Relaxed point defects in Y2O3 (Pnma)

Each is one defect in a periodic cell, named by the atoms that it adds and removes. Nearby atoms may have rearranged, and its site needn't be the most stable one. Unless it was free, the lattice is the bulk crystal's, which may come from another functional.

One interstitial Si atom (O72SiY48, charge +2), loosely relaxed in r2SCAN:
121
Lattice="5.9752 -9.9441 0 5.9752 9.9441 0 0 0 12.9259" pbc="T T T"
O 1.078 -1.191 0.261
O 7.067 6.161 0.271
Si 6.064 7.452 0.339
Y 10.014 -0.756 0.743
Y 4.38 2.48 0.669
Y 10.355 2.493 0.669
Y 4.026 5.73 0.747
O 6.722 -7.498 0.829
Y 4.464 -4.183 0.778
O 6.761 -4.12 0.831
Y 4.466 -0.784 0.776
O 6.758 -0.85 0.83
O 6.726 2.53 0.83
O 3.022 0.791 1.322
O 9.003 4.182 1.328
O 8.954 0.942 1.428
O 2.977 4.027 1.429
O 8.962 -2.481 1.52
O 3.309 -2.482 1.623
Y 7.002 -5.798 2.638
Y 7.034 -2.482 2.645
Y 7.002 0.831 2.637
Y 1.043 0.928 2.625
Y 7.021 4.05 2.626
O 11.224 -0.599 2.714
O 5.245 5.569 2.715
Y 7.186 7.462 2.703
O 5.156 -7.393 2.862
O 5.223 -4.199 2.897
O 5.223 -0.769 2.898
O 5.156 2.423 2.861
O 8.228 -4.166 3.637
O 8.226 -0.8 3.639
O 2.226 -0.736 3.638
O 8.201 5.715 3.637
O 2.19 2.492 3.677
O 8.165 2.481 3.675
Y 10.121 -2.486 3.868
Y 10.036 0.863 3.949
Y 4.036 -5.795 3.977
Y 4.121 -2.484 3.954
Y 4.04 0.826 3.979
Y 4.06 4.109 3.951
O 6.221 7.459 4.851
O 6.189 -2.485 5.014
O 6.113 -9.102 5.081
O 6.128 -5.782 5.102
O 6.127 0.814 5.107
O 6.112 4.132 5.081
O 9.84 -0.881 5.634
O 3.865 5.854 5.633
O 3.823 -4.111 5.67
O 3.823 -0.859 5.67
O 3.799 2.495 5.682
O 9.774 2.478 5.681
Y 7.447 -4.137 5.817
Y 1.435 -0.821 5.803
Y 7.445 -0.832 5.818
Y 7.411 5.794 5.8
Y 7.39 -7.454 5.868
Y 7.391 2.487 5.866
Y 4.561 -5.818 7.114
Y 4.562 0.846 7.115
Y 10.528 0.82 7.14
Y 4.551 4.154 7.141
Y 4.489 -2.486 7.178
Y 4.486 7.456 7.179
O 8.152 -5.753 7.3
O 2.122 -2.488 7.273
O 8.111 -2.485 7.32
O 2.156 0.793 7.267
O 8.153 0.783 7.301
O 8.13 4.181 7.268
O 5.88 -7.477 7.799
O 5.879 2.506 7.8
O 5.798 5.822 7.894
O 5.799 9.094 7.89
O 5.769 -4.136 7.957
O 5.772 -0.837 7.953
Y 1.862 -0.778 8.977
Y 1.903 2.505 9.04
Y 7.877 2.469 9.04
Y 7.833 5.753 8.979
Y 7.885 -4.142 9.056
Y 7.886 -0.83 9.06
O 3.793 -5.963 9.222
O 3.793 0.985 9.223
O 9.721 0.782 9.336
O 3.744 4.186 9.336
O 3.686 -2.483 9.369
O 9.713 -2.485 9.354
O 6.728 -5.813 10.1
O 6.731 0.841 10.1
O 0.692 0.876 10.095
O 6.663 4.094 10.097
O 6.687 -2.486 10.151
O 6.797 7.462 10.175
Y 4.92 -4.246 10.266
Y 4.927 -0.73 10.265
Y 4.859 -7.505 10.399
Y 10.873 -0.815 10.409
Y 4.859 2.526 10.398
Y 4.892 5.782 10.41
O 2.885 -4.436 11.161
O 2.893 -0.536 11.17
O 2.809 2.514 11.532
O 8.784 2.46 11.533
O 8.726 -4.135 11.601
O 8.732 -0.838 11.604
Y 2.464 -2.486 11.788
O 5.131 -5.815 12.14
O 4.834 -2.487 12.118
O 5.134 0.849 12.139
O 4.953 7.451 12.066
O 11.083 0.742 12.217
Y 1.533 0.832 12.246
Y 7.508 4.141 12.243
O 5.107 4.234 12.223
Y 7.438 -5.837 12.296
Y 7.39 -2.484 12.262
Y 7.442 0.863 12.296

One interstitial Si atom (O72SiY48, charge +4), loosely relaxed in r2SCAN:
121
Lattice="5.9752 -9.9441 0 5.9752 9.9441 0 0 0 12.9259" pbc="T T T"
Y 10.8 -0.829 0.392
Y 4.412 -4.145 0.637
Y 4.412 2.485 0.636
Y 10.422 2.516 0.604
Y 4.447 5.769 0.603
Y 4.315 -0.828 0.704
O 6.801 -7.462 0.812
O 0.964 -0.83 0.763
O 6.801 5.803 0.813
O 6.811 -4.115 0.877
O 6.81 2.457 0.878
O 7.016 -0.829 1.008
O 3.105 -2.513 1.399
O 9.147 -2.232 1.352
O 9.148 0.573 1.352
O 3.104 0.855 1.4
O 9.114 4.125 1.396
O 3.139 4.16 1.396
Si 8.462 -0.829 1.746
Y 1.066 0.82 2.522
Y 7.043 7.465 2.523
Y 7.072 -5.889 2.558
Y 7.073 4.232 2.559
O 11.164 -0.831 2.744
O 5.178 -7.489 2.806
Y 6.758 -2.742 2.774
O 5.126 -0.83 2.829
Y 6.759 1.083 2.773
O 5.177 5.83 2.806
O 5.104 -4.157 2.852
O 5.104 2.499 2.852
O 8.199 -0.83 3.35
O 8.182 -4.15 3.621
O 2.169 -0.829 3.638
O 2.179 2.438 3.639
O 8.183 2.49 3.621
O 8.155 5.848 3.639
Y 4.059 -5.803 3.922
Y 3.931 -2.474 3.948
Y 3.931 0.815 3.949
Y 4.06 4.145 3.922
Y 10.115 -2.526 3.983
Y 10.116 0.866 3.981
O 6.125 -5.806 5.033
O 6.162 -2.495 4.977
O 6.163 0.836 4.977
O 6.124 4.147 5.033
O 6.072 -9.13 5.113
O 6.072 7.471 5.113
O 3.801 -4.125 5.65
O 3.802 -0.829 5.642
O 9.675 -0.829 5.568
O 3.801 2.466 5.649
O 9.781 2.491 5.646
O 3.805 5.793 5.646
Y 7.383 -7.464 5.828
Y 7.414 -4.166 5.841
Y 1.405 -0.83 5.847
Y 7.414 2.509 5.84
Y 7.383 5.805 5.827
Y 7.354 -0.83 5.895
Y 4.533 -5.795 7.119
Y 4.525 -2.489 7.137
Y 4.524 0.83 7.137
Y 10.491 0.841 7.131
Y 4.533 4.137 7.119
Y 4.515 7.443 7.131
O 8.128 -5.815 7.277
O 2.153 -2.478 7.285
O 8.133 -2.495 7.282
O 2.152 0.818 7.285
O 8.133 0.836 7.282
O 8.128 4.155 7.278
O 5.829 -4.144 7.85
O 5.876 -0.83 7.766
O 5.829 2.485 7.849
O 5.802 -7.458 7.883
O 5.802 5.8 7.884
O 5.767 9.114 7.897
Y 7.878 -4.156 9.009
Y 1.956 -0.829 9.021
Y 7.871 -0.83 9.038
Y 1.909 2.488 9.006
Y 7.877 2.497 9.01
Y 7.884 5.796 9.007
O 3.758 -5.797 9.301
O 3.779 -2.481 9.308
O 9.724 -2.493 9.305
O 3.778 0.822 9.308
O 9.723 0.835 9.304
O 3.758 4.138 9.301
O 6.758 -5.798 10.104
O 6.74 -2.5 10.09
O 0.806 0.825 10.066
O 6.74 0.841 10.09
O 6.757 4.139 10.104
O 6.781 7.46 10.066
Y 10.915 -0.829 10.203
Y 4.918 -7.448 10.324
Y 4.899 -4.156 10.349
Y 4.899 2.496 10.349
Y 4.919 5.788 10.325
Y 4.896 -0.829 10.418
O 2.88 -0.83 11.521
O 2.9 -4.168 11.557
O 8.849 -4.132 11.594
O 8.808 -0.829 11.561
O 2.9 2.509 11.557
O 8.849 2.474 11.595
O 5.176 -5.808 12.138
O 11.197 0.868 12.072
O 5.176 4.148 12.138
O 5.222 7.418 12.072
Y 1.632 -2.517 12.215
Y 7.523 -2.523 12.204
O 5.202 -2.422 12.186
O 5.201 0.763 12.185
Y 1.632 0.856 12.215
Y 7.523 0.865 12.205
Y 7.54 -5.799 12.289
Y 7.54 4.141 12.289

One interstitial Si atom (O72SiY48), loosely relaxed in r2SCAN:
121
Lattice="5.9752 -9.9441 0 5.9752 9.9441 0 0 0 12.9259" pbc="T T T"
Y 3.405 5.563 0.289
O 6.906 -4.241 0.72
Y 4.408 -4.15 0.698
Y 10.501 -0.987 0.739
Y 4.411 -0.783 0.667
Y 10.376 2.418 0.681
Y 4.529 2.523 0.73
O 6.768 -7.442 0.755
O 0.943 -0.752 0.808
O 6.716 -0.771 0.752
O 6.857 2.546 0.799
O 7.068 5.768 0.932
O 8.869 -2.424 1.17
O 9.095 0.764 1.346
O 3.204 0.89 1.431
Si 5.511 6.24 1.445
O 3.26 -2.452 1.519
O 9.232 4.114 1.525
O 3.168 3.985 1.658
Y 7.102 -2.475 2.537
Y 1.102 0.878 2.521
Y 7.077 -5.825 2.588
Y 7.099 0.779 2.55
Y 7.209 4.048 2.618
Y 7.295 7.61 2.697
O 5.25 -7.465 2.841
O 5.312 -4.114 2.801
O 5.266 -0.808 2.853
O 11.247 -0.641 2.882
O 5.31 2.457 2.87
O 5.542 5.624 3.052
O 8.298 -4.092 3.572
O 8.242 -0.852 3.609
O 2.282 -0.637 3.693
O 8.243 2.404 3.655
O 2.219 2.467 3.673
O 8.336 5.765 3.681
Y 4.153 -5.775 3.928
Y 4.194 -2.483 3.948
Y 10.204 -2.434 3.922
Y 4.092 0.832 3.91
Y 10.075 0.867 3.942
Y 4.12 4.098 3.911
O 6.215 -5.759 4.959
O 6.179 -2.486 5.041
O 6.247 7.508 4.984
O 6.135 0.819 5.104
O 6.075 -9.085 5.2
O 6.158 4.119 5.153
O 9.816 -0.86 5.637
O 3.832 2.507 5.648
O 3.885 5.843 5.628
O 3.892 -4.127 5.691
Y 7.491 -4.122 5.745
O 3.844 -0.843 5.678
O 9.813 2.56 5.669
Y 7.413 -7.434 5.805
Y 1.462 -0.78 5.849
Y 7.434 -0.828 5.801
Y 7.431 2.479 5.829
Y 7.462 5.804 5.784
Y 4.553 0.846 7.112
Y 10.535 0.847 7.11
Y 4.554 4.159 7.112
Y 4.524 7.476 7.149
Y 4.511 -5.773 7.167
O 8.11 -5.756 7.238
Y 4.538 -2.465 7.155
O 2.145 -2.49 7.275
O 8.116 -2.493 7.262
O 8.154 0.83 7.262
O 2.174 0.865 7.282
O 8.12 4.177 7.288
O 5.835 9.125 7.846
O 5.797 -7.44 7.872
O 5.754 -4.122 7.938
O 5.822 -0.8 7.857
O 5.828 2.502 7.865
O 5.786 5.826 7.929
Y 7.805 -4.118 8.989
Y 1.879 -0.808 9.024
Y 7.857 -0.797 9.026
Y 1.869 2.497 9.007
Y 7.825 2.504 9.021
Y 7.834 5.829 9.006
O 3.724 4.151 9.249
O 3.685 -5.781 9.309
O 3.705 -2.444 9.304
O 9.713 -2.448 9.261
O 3.734 0.838 9.292
O 9.702 0.851 9.283
O 6.578 -5.821 9.999
O 6.616 -2.417 10.034
O 0.723 0.828 10.073
O 6.693 0.862 10.078
O 6.684 4.169 10.101
O 6.742 7.496 10.081
Y 4.813 -7.466 10.324
Y 4.804 -4.107 10.337
Y 4.858 -0.777 10.339
Y 4.861 5.832 10.307
Y 10.822 -0.813 10.376
Y 4.815 2.521 10.37
O 8.522 -4.128 11.211
O 8.677 -0.821 11.355
O 2.678 2.541 11.369
O 2.76 -4.116 11.529
O 2.824 -0.816 11.515
O 8.747 2.515 11.476
O 5.101 7.432 12.017
Y 7.216 -5.885 12.086
O 5.007 -5.813 12.092
O 5.085 -2.505 12.128
O 11.084 0.773 12.113
O 5.103 0.908 12.105
O 4.977 4.166 12.079
Y 1.52 -2.431 12.244
Y 7.354 -2.38 12.163
Y 1.534 0.845 12.224
Y 7.528 0.846 12.243
Y 7.473 4.148 12.206

One interstitial Si atom (O72SiY48, charge +1, atomic moments summing to 0.8 μB), loosely relaxed in r2SCAN:
121
Lattice="5.9752 -9.9441 0 5.9752 9.9441 0 0 0 12.9259" pbc="T T T"
Y 3.405 5.661 0.303
O 6.943 -4.239 0.718
Y 4.403 -4.147 0.703
Y 10.488 -0.956 0.721
Y 4.406 -0.772 0.673
Y 10.377 2.425 0.68
Y 4.513 2.541 0.726
O 6.775 -7.437 0.76
O 0.94 -0.792 0.813
O 6.712 -0.772 0.754
O 6.858 2.553 0.8
O 7.068 5.753 0.899
O 8.884 -2.384 1.213
O 9.104 0.767 1.355
O 3.182 0.9 1.417
Si 5.582 6.242 1.426
O 3.253 -2.449 1.527
O 9.235 4.115 1.539
O 3.198 4.043 1.656
Y 7.093 0.78 2.547
Y 1.104 0.909 2.521
Y 7.091 -5.799 2.585
Y 7.096 -2.46 2.551
Y 7.221 4.031 2.632
Y 7.322 7.667 2.717
O 5.253 -7.48 2.838
O 5.317 -4.114 2.793
O 5.261 -0.804 2.856
O 11.24 -0.713 2.874
O 5.305 2.45 2.864
O 5.499 5.617 2.97
O 8.304 -4.076 3.58
O 8.241 -0.839 3.619
O 2.281 -0.623 3.694
O 8.248 2.391 3.654
O 2.227 2.48 3.66
O 8.319 5.795 3.661
Y 4.162 -5.785 3.924
Y 4.1 0.834 3.917
Y 10.078 0.854 3.928
Y 4.117 4.081 3.919
Y 4.207 -2.487 3.958
Y 10.163 -2.433 3.965
O 6.226 -5.762 4.938
O 6.259 7.496 4.942
O 6.187 -2.487 5.026
O 6.128 0.82 5.108
O 6.177 4.126 5.094
O 6.081 -9.092 5.172
O 9.819 -0.879 5.641
O 3.831 2.51 5.649
O 3.896 5.843 5.634
O 3.895 -4.137 5.676
Y 7.488 -4.124 5.748
O 3.839 -0.852 5.676
O 9.817 2.55 5.659
Y 7.41 -7.439 5.801
Y 7.426 -0.825 5.808
Y 7.427 2.479 5.824
Y 7.466 5.805 5.769
Y 1.452 -0.788 5.853
Y 4.551 0.845 7.114
Y 10.532 0.84 7.106
Y 4.546 4.157 7.123
Y 4.508 -5.785 7.167
O 8.106 -5.761 7.236
Y 4.532 -2.469 7.162
Y 4.516 7.469 7.178
O 2.137 -2.502 7.27
O 8.11 -2.497 7.266
O 8.153 0.829 7.259
O 2.169 0.859 7.277
O 8.114 4.178 7.278
O 5.835 9.119 7.844
O 5.796 -7.449 7.87
O 5.744 -4.129 7.944
O 5.815 -0.804 7.865
O 5.829 2.504 7.856
O 5.775 5.819 7.95
Y 7.799 -4.124 8.992
Y 1.876 -0.807 9.023
Y 7.856 -0.803 9.032
Y 1.871 2.493 9.007
Y 7.822 2.493 9.016
Y 7.828 5.819 8.996
O 3.68 -5.791 9.307
O 9.703 -2.458 9.278
O 3.699 -2.444 9.305
O 3.734 0.85 9.293
O 9.705 0.836 9.284
O 3.716 4.149 9.259
O 6.578 -5.831 10.005
O 6.611 -2.423 10.038
O 0.725 0.828 10.08
O 6.69 0.859 10.079
O 6.676 4.153 10.106
O 6.734 7.494 10.082
Y 4.812 -7.475 10.318
Y 4.803 -4.113 10.334
Y 4.855 -0.773 10.332
Y 4.863 5.822 10.316
Y 10.819 -0.819 10.381
Y 4.812 2.52 10.381
O 8.508 -4.142 11.236
O 8.678 -0.826 11.371
O 2.691 2.542 11.389
O 2.766 -4.123 11.518
O 2.824 -0.808 11.504
O 8.759 2.499 11.475
O 5.084 7.408 12.03
Y 7.219 -5.889 12.087
O 5.011 -5.812 12.101
O 5.069 -2.5 12.138
O 11.094 0.764 12.127
O 5.104 0.916 12.112
O 4.996 4.227 12.129
Y 1.549 -2.431 12.203
Y 7.327 -2.375 12.162
Y 1.543 0.844 12.235
Y 7.521 0.847 12.246
Y 7.491 4.134 12.19

One interstitial Si atom (O72SiY48, charge +3, atomic moments summing to 0.7 μB), loosely relaxed in r2SCAN:
121
Lattice="5.9752 -9.9441 0 5.9752 9.9441 0 0 0 12.9259" pbc="T T T"
Si 6.083 7.455 0.207
O 1.022 -1.19 0.314
O 7.002 6.162 0.316
Y 9.952 -0.723 0.744
Y 4.385 2.472 0.664
Y 10.359 2.501 0.665
Y 3.97 5.697 0.746
O 6.725 -7.499 0.826
Y 4.501 -4.188 0.778
O 6.812 -4.116 0.835
O 6.81 -0.855 0.834
Y 4.5 -0.78 0.777
O 6.727 2.53 0.826
O 3.025 0.773 1.317
O 9.003 4.201 1.319
O 8.958 0.969 1.446
O 2.981 4.001 1.447
O 3.283 -2.484 1.523
O 9.041 -2.483 1.586
Y 7.01 -5.81 2.65
Y 7.059 -2.484 2.644
Y 7.009 0.841 2.648
Y 1.057 0.917 2.617
Y 7.034 4.058 2.618
O 11.245 -0.688 2.67
O 5.268 5.66 2.669
Y 7.188 7.46 2.694
O 5.16 -7.408 2.859
O 5.23 -4.196 2.887
O 5.23 -0.774 2.887
O 5.16 2.438 2.858
O 8.243 -4.183 3.64
O 2.241 -0.77 3.622
O 8.242 -0.786 3.64
O 8.216 5.746 3.621
O 2.196 2.474 3.673
O 8.172 2.498 3.672
Y 10.129 -2.485 3.876
Y 10.048 0.857 3.95
Y 4.044 -5.8 3.973
Y 4.143 -2.485 3.955
Y 4.046 0.83 3.974
Y 4.072 4.117 3.951
O 6.24 7.459 4.851
O 6.129 -9.119 5.043
O 6.209 -2.485 4.986
O 6.129 4.149 5.042
O 6.127 -5.787 5.09
O 6.127 0.817 5.091
O 9.855 -0.878 5.639
O 3.88 5.851 5.64
O 3.826 -4.106 5.668
O 3.826 -0.865 5.668
O 3.803 2.503 5.675
O 9.778 2.47 5.675
Y 7.45 -4.144 5.807
Y 1.448 -0.827 5.798
Y 7.45 -0.827 5.808
Y 7.424 5.799 5.797
Y 7.389 -7.456 5.859
Y 7.389 2.488 5.858
Y 4.555 -5.82 7.116
Y 4.556 0.849 7.116
Y 10.518 0.817 7.145
Y 4.542 4.156 7.146
Y 4.475 -2.485 7.193
Y 4.484 7.459 7.193
O 8.144 -5.755 7.296
O 2.108 -2.486 7.296
O 8.107 -2.486 7.311
O 2.145 0.786 7.267
O 8.145 0.785 7.295
O 8.12 4.188 7.268
O 5.872 -7.481 7.796
O 5.872 2.509 7.797
O 5.777 5.825 7.948
O 5.779 9.092 7.945
O 5.757 -4.135 7.958
O 5.759 -0.836 7.956
Y 7.872 -4.144 9.046
Y 1.847 -0.784 9.007
Y 7.874 -0.827 9.045
Y 1.896 2.501 9.031
Y 7.871 2.472 9.031
Y 7.82 5.757 9.008
O 3.781 -5.947 9.226
O 3.78 0.974 9.227
O 9.711 0.795 9.333
O 3.735 4.176 9.333
O 3.67 -2.484 9.392
O 9.699 -2.485 9.365
O 6.718 -5.817 10.092
O 6.682 -2.484 10.129
O 6.72 0.844 10.092
O 0.686 0.882 10.106
O 6.66 4.089 10.107
Y 4.924 -4.246 10.259
Y 4.925 -0.726 10.259
O 6.778 7.46 10.284
Y 4.851 -7.494 10.392
Y 10.847 -0.798 10.397
Y 4.851 2.52 10.392
Y 4.87 5.769 10.398
O 2.889 -4.429 11.198
O 2.892 -0.542 11.203
O 2.811 2.507 11.54
O 8.787 2.466 11.539
O 8.719 -4.143 11.595
O 8.721 -0.829 11.597
Y 2.541 -2.486 11.849
O 5.139 -5.808 12.142
O 4.881 -2.486 12.113
O 5.14 0.838 12.141
O 4.856 7.455 12.129
Y 7.377 -2.486 12.229
O 11.075 0.731 12.227
Y 1.531 0.84 12.245
Y 7.506 4.133 12.243
O 5.099 4.244 12.229
Y 7.431 -5.846 12.28
Y 7.432 0.875 12.281
